Relaxed structures from a DFT study of a Ga dangling bond (backed by three As) near the interface of Al2O3 on In0.5Ga0.5As(110)

They can include metastable forms and reference structures, such as a clean host or a free molecule. Learned potentials proposed many of the starting structures, and made any amorphous part.

A periodic cell (Al60As54Ga30H3In24O90, net moment 1 μB), relaxed in r2SCAN:
261
Lattice="11.849 0 0 0 12.4576 0 0.4713 -0.3127 30.4117" pbc="T T T"
As 1.679 4.091 0.091
As 1.642 8.317 0.127
As 7.342 8.282 0.158
As 1.615 0.01 0.313
As 7.816 4.142 0.434
Ga 9.08 1.904 0.656
Ga 8.866 6.467 0.663
Ga 8.934 10.033 0.726
Ga 2.756 10.356 0.807
As 7.729 12.286 0.8
Ga 2.783 2.087 0.875
Ga 2.493 6.208 1.138
H 8.541 12.294 2.08
In 0.237 4.163 2.339
In 0.294 8.195 2.427
In 6.128 4.149 2.496
As 10.409 6.209 2.549
In 6.064 8.256 2.456
In 0.165 12.362 2.503
As 10.498 2.047 2.634
As 4.456 2.122 2.639
As 4.471 6.177 2.591
As 10.453 10.231 2.636
As 4.397 10.282 2.612
In 5.856 12.409 2.705
Ga 9.009 2.031 4.65
As 1.705 4.127 4.564
As 7.655 4.112 4.628
Ga 9.019 6.195 4.629
As 1.756 8.228 4.613
As 7.626 8.257 4.586
As 1.729 12.406 4.625
As 7.615 -0.047 4.673
Ga 3.063 2.059 4.711
Ga 3.143 6.162 4.676
Ga 3.072 10.321 4.706
Ga 9.001 10.319 4.655
In 0.127 -0.041 6.699
As 10.37 2.026 6.721
In 0.117 4.107 6.66
In 6.067 4.099 6.728
As 4.469 6.17 6.747
As 10.366 6.18 6.709
In 6.059 8.249 6.697
In 0.117 8.251 6.664
As 4.472 10.335 6.73
As 10.376 10.338 6.704
In 6.057 -0.036 6.785
As 4.449 2.035 6.766
As 1.715 -0.046 8.786
As 7.661 -0.039 8.845
Ga 3.067 2.041 8.829
Ga 9.025 2.033 8.815
As 1.695 4.108 8.771
As 7.659 4.1 8.814
Ga 3.067 6.18 8.779
Ga 9.023 6.179 8.803
As 1.704 8.259 8.756
As 7.664 8.254 8.773
Ga 3.079 10.332 8.769
Ga 9.019 10.338 8.776
As 4.456 6.17 10.816
In 6.055 8.239 10.846
As 4.479 10.328 10.794
As 10.362 10.337 10.841
In 6.037 -0.027 10.913
In 11.973 -0.043 10.873
As 4.434 2.034 10.907
As 10.369 2.034 10.9
In 6.052 4.096 10.895
In 11.981 4.096 10.888
As 10.381 6.175 10.888
In 11.976 8.263 10.858
Ga 8.913 10.359 12.847
As 1.761 -0.082 12.929
Ga 3.112 6.176 12.871
As 1.759 8.261 12.907
Ga 3.16 10.326 12.861
As 7.587 -0.006 13.017
Ga 3.113 2.01 13.018
Ga 8.981 2.038 12.972
As 1.764 4.097 12.953
As 7.606 4.116 13.015
Ga 8.998 6.176 12.957
As 7.615 8.234 12.951
In 11.853 -0.109 14.866
In 11.946 8.331 14.941
As 10.264 10.295 14.854
As 4.573 10.396 14.875
As 10.455 2.051 14.976
In 12.043 4.105 15.043
As 4.379 6.168 14.981
As 10.434 6.176 14.995
In 6.002 8.22 15.039
In 6.002 4.09 15.131
As 4.451 2.002 15.159
In 6.232 -0.003 15.313
Ga 2.613 6.464 16.687
Ga 3.022 10.324 16.74
As 1.602 -0.084 16.927
Ga 8.92 10.274 16.919
Ga 2.797 2.035 17.019
As 7.922 3.844 16.987
Ga 9.021 6.033 17.008
As 7.574 8.07 17.164
As 1.383 8.495 17.15
Ga 9.588 1.782 17.298
As 1.501 4.266 17.326
As 7.811 -0.011 17.442
H 3.988 10.454 17.989
H 7.17 3.983 18.296
O 3.588 6.635 18.325
O 10.331 9.984 18.279
O 10.812 2.815 18.452
O 3.399 1.442 18.901
O 9.978 5.543 18.855
O 10.463 0.479 19.037
O 4.98 4.055 19.138
Al 11.34 4.43 19.09
Al 10.982 11.339 19.198
Al 2.1 0.136 19.289
Al 3.788 5.274 19.396
Al 3.861 7.837 19.579
Al 7.039 8.435 19.607
O 5.16 9.017 19.572
Al 9.739 9.096 19.715
O 8.047 9.865 19.676
O 0.787 11.174 19.735
O 8.763 7.654 19.874
Al 11.16 1.816 19.962
Al 4.022 2.673 19.994
O 6.264 11.553 20.066
O 2.777 4.074 20.238
O 1.1 1.357 20.274
Al 9 6.02 20.25
Al 4.85 10.602 20.324
O 3.195 11.273 20.253
O 5.93 2.286 20.417
Al 6.245 4.003 20.392
O 0.712 5.693 20.418
O 2.297 8.357 20.353
O 7.347 5.378 20.531
O 4.516 6.486 20.524
Al 1.882 10.1 20.538
O 10.933 3.6 20.74
O 11.286 8.534 20.661
Al 6.308 0.661 20.76
O 10.067 10.736 20.758
Al 8.098 11.19 20.758
Al 0.786 7.387 20.897
O 8.039 0.516 21.11
O 6.694 7.937 21.382
Al 1.663 4.607 21.501
Al 5.936 6.311 21.601
O 10.658 1.189 21.691
O 3.543 2.132 21.679
Al 1.852 1.776 21.801
O 5.454 4.487 21.922
O 9.821 5.925 21.875
Al 11.174 9.944 21.969
O 5.235 0.396 22.079
O 4.971 10.168 22.099
Al 8.998 1.404 22.236
Al 10.202 4.191 22.247
O 1.183 9.955 22.155
O 7.756 10.472 22.388
O 1.135 3.193 22.53
Al 6.453 9.242 22.54
O 8.728 3.139 22.616
O 2.627 5.429 22.727
O 0.566 7.07 22.713
O 1.407 0.49 22.964
Al 4.815 1.955 23
Al 10.624 7.143 23.003
Al 11.458 0.414 23.06
O 5.198 6.587 23.17
O 10.414 8.871 23.173
Al 4.751 11.587 23.236
Al 4.333 5.016 23.347
O 11.028 11.232 23.295
O 8.93 0.427 23.714
O 11.123 4.378 23.729
Al 1.961 9.65 23.716
O 2.889 8.167 23.828
O 6.441 1.948 23.894
Al 1.96 6.609 23.916
Al 7.951 11.371 23.943
O 4.265 3.4 24.047
Al 7.57 3.294 24.124
O 3.206 10.876 24.138
O 4.08 0.719 24.165
O 6.139 8.728 24.176
O 6.252 11.669 24.188
Al 0.46 2.986 24.308
O 11.172 1.552 24.372
Al 4.529 7.643 24.4
Al 2.336 0.556 24.491
O 10.121 6.707 24.627
Al 10.71 10.026 24.594
O 6.868 4.729 24.692
O 3.614 6.015 24.919
O 0.689 9.664 24.909
O 2.053 2.228 24.969
O 8.858 10.259 24.952
Al 9.494 1.271 25.231
Al 5.991 0.641 25.283
Al 11.229 5.33 25.27
O 8.809 2.915 25.352
O 0.907 6.389 25.394
Al 3.688 2.777 25.583
O 12.087 3.835 25.868
Al 6.551 8.509 25.896
O 2.045 -0.212 26.043
O 7.715 0.458 25.965
Al 3.326 11.025 25.975
O 7.514 7.005 26.076
O 4.817 8.177 26.12
Al 9.266 7.025 26.16
O 5.014 1.8 26.343
Al 6.827 5.312 26.32
O 4.936 11.474 26.305
O 10.77 10.318 26.367
Al 3.784 5.606 26.65
O 2.995 3.983 26.742
O 10.19 5.639 26.766
O 2.52 9.706 26.821
Al 0.651 9.943 26.765
Al 8.982 10.098 26.781
O 10.087 1.414 26.878
O 7.136 9.821 26.919
Al 1.182 6.815 27.143
Al 8.983 3.049 27.155
O 5.366 5.467 27.153
Al 1.322 3.666 27.263
O 9.447 8.368 27.283
O 2.9 6.958 27.438
O 7.729 4.306 27.494
Al 3.735 8.564 27.515
O 12.146 8.273 27.581
Al 7.921 0.335 27.73
Al 5.76 10.736 27.691
Al 1.757 0.31 27.829
O 0.945 1.969 27.823
O 0.738 5.271 27.954
O 0.498 11.447 27.962
O 9.077 11.462 27.978
Al 4.96 1.212 28.091
O 3.398 0.536 28.237
Al 11.085 1.849 28.244
O 6.282 -0.122 28.303
O 8.043 1.985 28.273
O 10.403 3.5 28.318
Al 10.851 5.205 28.357
O 4.746 9.577 28.473
Al 10.661 8.249 28.621
Al 10.724 11.474 28.79
Al 6.958 3.308 28.863
O 5.427 2.578 29.028
O 10.505 6.604 29.353
O 10.702 0.7 29.503
O 10.583 9.806 29.49

A periodic cell (Al60As54Ga30H3In24O90, charge +1), relaxed in r2SCAN:
261
Lattice="11.849 0 0 0 12.4576 0 0.4713 -0.3127 30.4117" pbc="T T T"
As 1.667 4.108 0.173
As 1.639 8.237 0.206
As 7.367 8.261 0.162
As 1.647 12.423 0.312
As 7.837 4.138 0.429
Ga 9.092 1.891 0.623
Ga 8.906 6.456 0.648
Ga 8.944 10.036 0.702
As 7.739 12.279 0.799
Ga 2.807 2.06 0.894
Ga 2.767 6.177 0.935
Ga 2.781 10.315 0.853
H 8.552 12.293 2.078
In 0.199 4.111 2.414
In 6.165 4.113 2.498
In 0.245 8.222 2.495
In 6.11 8.256 2.465
In 0.203 12.346 2.514
As 10.494 2.002 2.62
As 4.519 6.164 2.616
As 10.431 6.192 2.558
As 4.428 10.261 2.637
As 10.446 10.252 2.626
As 4.478 2.105 2.652
In 5.879 12.395 2.715
As 1.706 4.113 4.595
As 7.678 4.101 4.632
As 1.754 8.217 4.637
As 7.649 8.236 4.596
As 1.742 12.393 4.644
Ga 3.076 2.046 4.724
Ga 9.022 2.015 4.663
Ga 3.127 6.151 4.7
Ga 9.046 6.18 4.651
Ga 3.083 10.308 4.722
Ga 9.014 10.307 4.669
As 7.629 12.396 4.682
In 0.132 -0.054 6.719
As 10.378 2.012 6.727
In 0.121 4.093 6.7
In 6.078 4.085 6.734
As 4.477 6.155 6.743
As 10.376 6.166 6.727
In 0.12 8.239 6.701
In 6.07 8.235 6.707
As 4.479 10.316 6.737
As 10.382 10.325 6.712
In 6.059 -0.05 6.792
As 4.455 2.025 6.769
As 1.721 -0.057 8.794
As 7.659 -0.052 8.848
Ga 3.071 2.03 8.841
Ga 9.023 2.02 8.822
As 1.702 4.097 8.791
As 7.659 4.088 8.819
Ga 3.07 6.169 8.787
Ga 9.021 6.167 8.819
As 1.713 8.249 8.773
As 7.666 8.243 8.782
Ga 3.083 10.322 8.782
Ga 9.018 10.329 8.787
As 4.46 6.16 10.816
As 4.482 10.319 10.799
As 10.363 10.328 10.843
In 11.973 -0.053 10.882
In 6.036 -0.036 10.923
As 4.435 2.023 10.91
As 10.367 2.022 10.9
In 6.051 4.085 10.905
In 11.978 4.085 10.904
As 10.381 6.165 10.893
In 6.054 8.23 10.858
In 11.973 8.253 10.872
Ga 8.909 10.352 12.85
As 1.76 -0.09 12.932
Ga 3.108 6.169 12.874
As 1.758 8.254 12.912
Ga 3.156 10.319 12.866
As 7.587 -0.015 13.02
Ga 3.109 2.002 13.023
Ga 8.976 2.03 12.976
As 1.764 4.089 12.958
As 7.603 4.108 13.019
Ga 8.993 6.168 12.963
As 7.614 8.227 12.954
In 11.847 -0.114 14.866
In 11.937 8.325 14.943
As 10.261 10.291 14.853
As 4.567 10.39 14.876
As 10.451 2.047 14.972
In 12.037 4.1 15.046
As 4.374 6.164 14.98
As 10.428 6.17 14.994
In 5.996 8.216 15.04
In 5.996 4.086 15.135
As 4.447 1.998 15.156
In 6.222 -0.008 15.314
Ga 2.606 6.466 16.686
Ga 3.011 10.32 16.738
As 1.599 -0.084 16.921
Ga 8.913 10.273 16.917
Ga 2.791 2.036 17.015
As 7.916 3.84 16.983
Ga 9.011 6.032 17.004
As 1.372 8.494 17.149
As 7.568 8.072 17.16
Ga 9.58 1.776 17.294
As 1.497 4.267 17.325
As 7.804 -0.015 17.438
H 3.976 10.444 17.987
H 7.167 3.977 18.294
O 3.583 6.643 18.321
O 10.325 9.987 18.277
O 10.802 2.815 18.44
O 9.97 5.546 18.843
O 3.393 1.447 18.893
O 10.453 0.482 19.03
O 4.974 4.062 19.129
Al 11.329 4.43 19.073
Al 10.976 11.343 19.192
Al 2.095 0.14 19.282
Al 3.783 5.281 19.39
Al 3.855 7.844 19.575
Al 7.033 8.442 19.601
O 5.156 9.023 19.571
Al 9.732 9.101 19.714
O 8.041 9.872 19.678
O 0.782 11.179 19.727
O 8.756 7.66 19.861
Al 11.153 1.82 19.952
Al 4.018 2.679 19.984
O 6.258 11.56 20.063
O 2.774 4.08 20.234
Al 8.993 6.027 20.238
O 1.093 1.361 20.264
Al 4.845 10.609 20.32
O 3.191 11.282 20.252
O 5.924 2.294 20.411
Al 6.239 4.011 20.383
O 0.709 5.704 20.418
O 2.291 8.367 20.35
O 7.341 5.386 20.524
O 4.511 6.492 20.521
Al 1.877 10.109 20.534
O 10.926 3.607 20.727
O 11.272 8.537 20.668
Al 6.304 0.67 20.751
O 10.061 10.745 20.756
Al 8.094 11.199 20.755
Al 0.781 7.396 20.892
O 8.035 0.526 21.104
O 6.692 7.944 21.378
Al 1.659 4.617 21.493
Al 5.934 6.318 21.592
O 10.652 1.198 21.685
O 3.54 2.135 21.67
Al 1.849 1.784 21.786
O 5.452 4.492 21.918
O 9.814 5.936 21.863
Al 11.164 9.954 21.968
O 5.242 0.408 22.082
O 4.969 10.179 22.099
Al 8.992 1.414 22.229
Al 10.196 4.202 22.23
O 1.173 9.967 22.15
O 7.75 10.483 22.389
O 1.134 3.2 22.52
Al 6.45 9.249 22.533
O 8.724 3.15 22.611
O 2.621 5.437 22.725
O 0.561 7.085 22.712
Al 11.456 0.423 23.049
O 1.405 0.502 22.957
Al 4.814 1.969 22.987
Al 10.616 7.157 22.989
O 5.195 6.595 23.163
O 10.407 8.884 23.18
Al 4.753 11.598 23.232
Al 4.328 5.025 23.335
O 11.022 11.245 23.298
O 8.919 0.44 23.711
O 11.12 4.39 23.71
Al 1.952 9.66 23.706
O 2.884 8.18 23.827
O 6.439 1.966 23.893
Al 1.954 6.621 23.907
Al 7.944 11.381 23.941
O 4.26 3.41 24.039
Al 7.57 3.312 24.117
O 3.197 10.891 24.127
O 4.081 0.737 24.164
O 6.137 8.736 24.172
O 6.244 11.68 24.202
Al 0.453 2.997 24.284
O 11.168 1.562 24.361
Al 4.526 7.653 24.39
Al 2.336 0.569 24.479
O 10.111 6.714 24.615
Al 10.705 10.04 24.596
O 6.859 4.737 24.701
O 3.614 6.028 24.916
O 0.687 9.681 24.91
O 2.045 2.238 24.974
O 8.852 10.275 24.959
Al 9.496 1.285 25.219
Al 11.219 5.341 25.248
Al 6 0.676 25.266
O 8.808 2.928 25.348
O 0.903 6.395 25.389
Al 3.689 2.781 25.571
O 12.07 3.843 25.846
Al 6.548 8.518 25.89
O 2.052 -0.198 26.036
O 7.708 0.476 25.967
Al 3.316 11.02 25.956
O 7.508 7.012 26.077
Al 9.259 7.031 26.147
O 4.814 8.186 26.114
O 5.013 1.807 26.346
Al 6.819 5.32 26.327
O 4.912 11.462 26.326
O 10.766 10.32 26.379
Al 3.787 5.616 26.642
O 2.999 3.991 26.733
O 10.193 5.653 26.758
O 2.513 9.71 26.822
Al 0.65 9.947 26.762
Al 8.971 10.102 26.783
O 10.088 1.42 26.869
O 7.125 9.822 26.93
Al 8.975 3.051 27.149
Al 1.181 6.813 27.134
Al 1.319 3.67 27.212
O 5.362 5.48 27.171
O 9.442 8.369 27.279
O 2.898 6.963 27.446
O 7.722 4.306 27.498
Al 3.735 8.569 27.5
O 12.154 8.273 27.59
Al 7.904 0.335 27.727
Al 5.742 10.73 27.703
Al 1.757 0.334 27.793
O 0.945 1.994 27.824
O 0.747 5.26 27.947
O 0.503 11.469 27.956
O 9.068 11.469 27.98
Al 4.954 1.219 28.09
Al 11.082 1.861 28.23
O 6.269 -0.123 28.311
O 3.376 0.588 28.265
O 8.044 1.983 28.277
O 10.394 3.507 28.315
Al 10.857 5.206 28.339
O 4.728 9.567 28.497
Al 10.657 8.25 28.606
Al 10.723 11.482 28.766
Al 6.959 3.306 28.863
O 5.427 2.577 29.045
O 10.518 6.602 29.349
O 10.705 0.711 29.495
O 10.591 9.811 29.479

A periodic cell (Al60As54Ga30H3In24O90, net moment 1 μB), relaxed in r2SCAN:
261
Lattice="11.849 0 0 0 12.4576 0 0.4713 -0.3127 30.4117" pbc="T T T"
As 1.644 4.188 0.228
As 1.618 8.34 0.218
As 7.33 8.416 0.153
As 1.642 0.082 0.314
As 7.615 4.379 0.45
Ga 9.114 2.318 0.634
Ga 8.813 6.568 0.626
As 7.829 0.045 0.725
Ga 8.902 10.195 0.655
Ga 2.811 2.155 0.947
Ga 2.743 10.422 0.899
Ga 2.72 6.276 0.977
H 8.716 0.14 1.95
In 0.133 0.042 2.481
In 0.171 4.218 2.468
As 10.373 6.293 2.536
In 0.185 8.33 2.488
In 6.076 8.363 2.455
In 5.974 0.012 2.599
In 6.06 4.243 2.553
As 10.412 10.376 2.597
As 4.489 2.153 2.689
As 10.441 2.154 2.72
As 4.451 6.3 2.677
As 4.42 10.388 2.654
As 1.696 0.037 4.627
As 1.706 4.214 4.628
As 7.649 4.194 4.644
Ga 9.016 6.272 4.642
As 1.704 8.334 4.64
As 7.631 8.336 4.589
As 7.621 0.033 4.668
Ga 3.06 2.123 4.732
Ga 9.013 2.111 4.734
Ga 3.081 6.276 4.742
Ga 3.053 10.42 4.72
Ga 9.001 10.411 4.651
In 0.112 0.028 6.715
In 0.107 4.171 6.713
In 6.056 4.171 6.738
As 10.357 6.244 6.724
In 6.057 8.325 6.698
In 11.94 8.327 6.706
As 4.454 10.4 6.739
As 10.358 10.411 6.715
In 6.05 0.025 6.765
As 4.443 2.1 6.78
As 10.362 2.096 6.797
As 4.46 6.249 6.768
As 1.708 0.007 8.795
As 7.637 0.014 8.846
Ga 3.063 2.091 8.846
As 1.696 4.162 8.804
As 7.641 4.153 8.83
Ga 3.058 6.238 8.803
Ga 9.007 6.229 8.814
As 1.695 8.314 8.779
As 7.654 8.31 8.78
Ga 3.07 10.385 8.783
Ga 9.001 10.399 8.785
Ga 9.009 2.083 8.862
As 4.451 6.21 10.832
As 4.472 10.363 10.802
As 10.351 10.378 10.846
In 6.029 0.007 10.921
In 11.966 -0.005 10.882
As 4.429 2.069 10.92
As 10.359 2.07 10.932
In 6.042 4.135 10.913
In 11.97 4.133 10.909
As 10.371 6.212 10.894
In 6.05 8.277 10.854
In 11.961 8.303 10.876
As 1.756 -0.06 12.934
Ga 3.101 6.202 12.881
As 1.75 8.286 12.919
Ga 3.152 10.348 12.866
Ga 8.907 10.382 12.855
As 7.58 0.015 13.025
Ga 3.107 2.031 13.027
Ga 8.971 2.058 12.992
As 1.761 4.119 12.963
As 7.599 4.139 13.028
Ga 8.993 6.199 12.965
As 7.611 8.257 12.955
In 11.845 -0.103 14.867
As 10.257 10.303 14.862
As 4.573 10.405 14.872
As 10.45 2.058 14.981
In 12.038 4.109 15.047
As 4.371 6.178 14.985
As 10.438 6.186 14.996
In 5.996 8.228 15.038
In 11.945 8.346 14.959
In 5.99 4.1 15.137
As 4.447 2.007 15.163
In 6.229 0.005 15.32
Ga 2.605 6.455 16.692
Ga 3.032 10.326 16.741
As 1.597 -0.095 16.921
Ga 8.915 10.266 16.929
Ga 2.792 2.02 17.021
As 7.917 3.84 16.98
Ga 9.022 6.025 17
As 7.572 8.061 17.155
As 1.394 8.497 17.162
Ga 9.58 1.776 17.291
As 1.497 4.252 17.326
As 7.808 -0.014 17.45
H 4.007 10.472 17.981
H 7.176 3.989 18.295
O 3.587 6.604 18.324
O 10.33 9.957 18.28
O 10.812 2.78 18.444
O 9.98 5.513 18.844
O 3.398 1.412 18.892
O 10.457 0.443 19.046
O 4.983 4.02 19.125
Al 11.338 4.397 19.082
Al 10.983 11.308 19.204
Al 2.101 0.103 19.283
Al 3.791 5.238 19.387
Al 3.863 7.802 19.581
Al 7.04 8.405 19.598
O 5.159 8.984 19.562
Al 9.743 9.061 19.714
O 8.053 9.833 19.676
O 0.792 11.14 19.726
O 8.762 7.62 19.856
Al 11.157 1.781 19.959
Al 4.027 2.637 19.987
O 6.271 11.515 20.056
O 2.781 4.037 20.228
Al 9.001 5.987 20.239
O 3.197 11.24 20.249
O 1.099 1.323 20.263
Al 4.854 10.571 20.314
O 5.936 2.247 20.399
Al 6.25 3.963 20.378
O 0.713 5.655 20.412
O 2.299 8.321 20.352
O 7.35 5.342 20.522
O 4.521 6.448 20.517
Al 1.884 10.066 20.534
Al 6.316 0.624 20.748
O 10.925 3.565 20.728
O 11.283 8.492 20.663
O 10.074 10.699 20.763
Al 8.106 11.154 20.76
Al 0.789 7.348 20.894
O 8.044 0.478 21.11
O 6.697 7.899 21.37
Al 1.667 4.567 21.491
Al 5.944 6.269 21.588
O 10.66 1.155 21.693
O 3.547 2.091 21.668
Al 1.855 1.736 21.789
O 5.458 4.442 21.907
O 9.819 5.891 21.862
Al 11.175 9.903 21.977
O 5.243 0.357 22.067
O 4.981 10.132 22.087
Al 8.999 1.367 22.238
Al 10.194 4.155 22.234
O 1.185 9.915 22.15
O 7.767 10.429 22.386
O 1.136 3.153 22.513
Al 6.458 9.205 22.528
O 8.724 3.103 22.608
O 2.635 5.384 22.715
O 0.571 7.029 22.707
O 1.405 0.452 22.952
Al 4.821 1.911 22.991
Al 10.628 7.105 22.993
Al 11.456 0.375 23.061
O 5.209 6.538 23.158
O 10.416 8.831 23.18
Al 4.76 11.549 23.227
Al 4.343 4.966 23.336
O 11.036 11.192 23.305
O 8.935 0.389 23.715
O 11.125 4.338 23.706
Al 1.971 9.601 23.707
O 2.897 8.116 23.815
O 6.447 1.903 23.887
Al 1.967 6.56 23.905
Al 7.962 11.33 23.939
O 4.269 3.353 24.036
O 4.082 0.677 24.149
Al 7.57 3.252 24.12
O 3.217 10.827 24.115
O 6.142 8.686 24.162
O 6.263 11.632 24.179
Al 0.457 2.943 24.284
O 11.172 1.51 24.373
Al 4.536 7.59 24.383
Al 2.339 0.521 24.475
O 10.121 6.654 24.611
Al 10.721 9.988 24.607
O 6.848 4.682 24.678
O 3.622 5.961 24.909
O 0.687 9.598 24.893
O 2.053 2.193 24.952
O 8.879 10.227 24.953
Al 9.486 1.236 25.24
Al 6.006 0.599 25.285
O 8.809 2.884 25.347
Al 11.23 5.283 25.25
O 0.918 6.331 25.382
Al 3.692 2.726 25.571
O 12.078 3.79 25.838
Al 6.562 8.446 25.875
O 2.07 -0.247 26.02
O 7.72 0.431 25.974
Al 3.34 10.983 25.952
O 7.52 6.944 26.056
Al 9.27 6.964 26.144
O 4.844 8.079 26.106
O 5.017 1.752 26.339
Al 6.827 5.258 26.308
O 4.95 11.425 26.288
O 10.793 10.269 26.403
Al 3.795 5.546 26.638
O 2.993 3.931 26.73
O 2.565 9.606 26.733
Al 0.703 9.835 26.739
O 10.213 5.6 26.758
Al 8.968 10.038 26.773
O 10.067 1.387 26.89
O 7.131 9.755 26.899
Al 1.197 6.731 27.132
Al 8.99 2.999 27.164
Al 1.311 3.596 27.214
O 5.37 5.388 27.159
O 9.45 8.31 27.256
O 2.914 6.892 27.447
O 7.74 4.27 27.48
Al 3.762 8.498 27.474
O 12.165 8.186 27.571
Al 5.768 10.687 27.678
Al 1.761 0.246 27.822
Al 7.945 0.301 27.751
O 0.957 1.928 27.812
O 0.749 5.195 27.949
O 0.655 11.257 27.921
O 9.069 11.394 27.942
Al 4.965 1.157 28.088
O 3.407 0.469 28.227
O 6.29 -0.172 28.295
Al 11.086 1.769 28.289
O 8.022 1.965 28.293
O 10.41 3.452 28.31
Al 10.858 5.148 28.352
O 4.742 9.523 28.447
Al 10.662 8.188 28.593
Al 10.808 11.334 28.605
Al 6.926 3.299 28.847
O 5.407 2.533 29.03
O 10.938 0.439 29.344
O 10.491 6.555 29.343
O 10.592 9.74 29.445
